Relaxed structures: Fm-3m Pt(111) on Pm-3m ScPt3(111)

4 cells of Pt(111) on 1 of ScPt3(111), with [1-10] along [10-1]; the film is strained by +1.0% and +1.0% in the plane and −1.1% along its normal. The learned potential PET-MAD placed the film on the substrate, for up to three pairs of terminations. DFT then relaxed up to 6 Å on each side of the interface, with the rest of the substrate held and the rest of the film rigid, and the same atoms of each slab alone.

The interface (Pt42Sc6), relaxed in r2SCAN+rVV10:
48
Lattice="5.6193 0 0 -2.8096 4.8664 0 0 0 38.4" pbc="T T F"
Sc 2.806 1.625 6.745
Pt -0.002 1.657 6.775
Pt -1.38 4.043 6.773
Pt 1.377 4.044 6.774
Sc -0.001 3.246 9.015
Pt 1.407 0.816 9.054
Pt 4.212 0.815 9.053
Pt 2.809 3.245 9.053
Sc 0 0 11.326
Pt 2.81 0 11.326
Pt -1.405 2.433 11.326
Pt 1.405 2.433 11.326
Pt 0 1.622 13.62
Sc 2.81 1.622 13.62
Pt -1.405 4.055 13.62
Pt 1.405 4.055 13.62
Pt 1.409 0.809 15.897
Pt 4.21 0.812 15.896
Sc 0.001 3.243 15.902
Pt 2.812 3.24 15.897
Pt 2.809 0.001 18.175
Pt 1.406 2.431 18.171
Pt 4.211 2.43 18.175
Sc 2.809 4.865 18.158
Pt 0.005 1.618 20.426
Pt 1.409 4.049 20.426
Pt -1.403 4.052 20.428
Pt 2.814 1.617 20.476
Pt 1.4 0.808 22.692
Pt 4.217 0.806 22.694
Pt -0.007 3.245 22.74
Pt 2.807 3.245 22.692
Pt 1.417 2.421 24.945
Pt -2.799 4.856 24.922
Pt 4.219 2.419 24.951
Pt 0.01 4.863 24.95
Pt 0.034 1.598 27.158
Pt 2.844 1.598 27.158
Pt -1.371 4.031 27.158
Pt 1.439 4.031 27.158
Pt 1.44 0.788 29.38
Pt 4.25 0.788 29.38
Pt 0.035 3.221 29.38
Pt 2.845 3.221 29.38
Pt -1.368 2.414 31.641
Pt 1.442 2.414 31.641
Pt -2.773 4.847 31.641
Pt 0.037 4.847 31.641

The strained slab of Fm-3m Pt(111) alone (Pt24), relaxed in r2SCAN+rVV10:
24
Lattice="5.6193 0 0 -2.8096 4.8664 0 0 0 25.6" pbc="T T F"
Pt -0.049 1.647 7.22
Pt 2.761 1.647 7.22
Pt -1.453 4.08 7.22
Pt 1.356 4.08 7.22
Pt 1.364 0.829 9.485
Pt 4.174 0.829 9.485
Pt -0.041 3.263 9.485
Pt 2.769 3.263 9.485
Pt 1.396 2.432 11.701
Pt 4.206 2.432 11.701
Pt -0.009 4.865 11.701
Pt 2.801 4.865 11.701
Pt -0.002 1.616 13.91
Pt 2.808 1.616 13.91
Pt -1.406 4.05 13.91
Pt 1.403 4.05 13.91
Pt 1.404 0.806 16.132
Pt 4.214 0.806 16.132
Pt -0.001 3.24 16.132
Pt 2.809 3.24 16.132
Pt -1.404 2.433 18.393
Pt 1.406 2.433 18.393
Pt -2.808 4.866 18.393
Pt 0.001 4.866 18.393
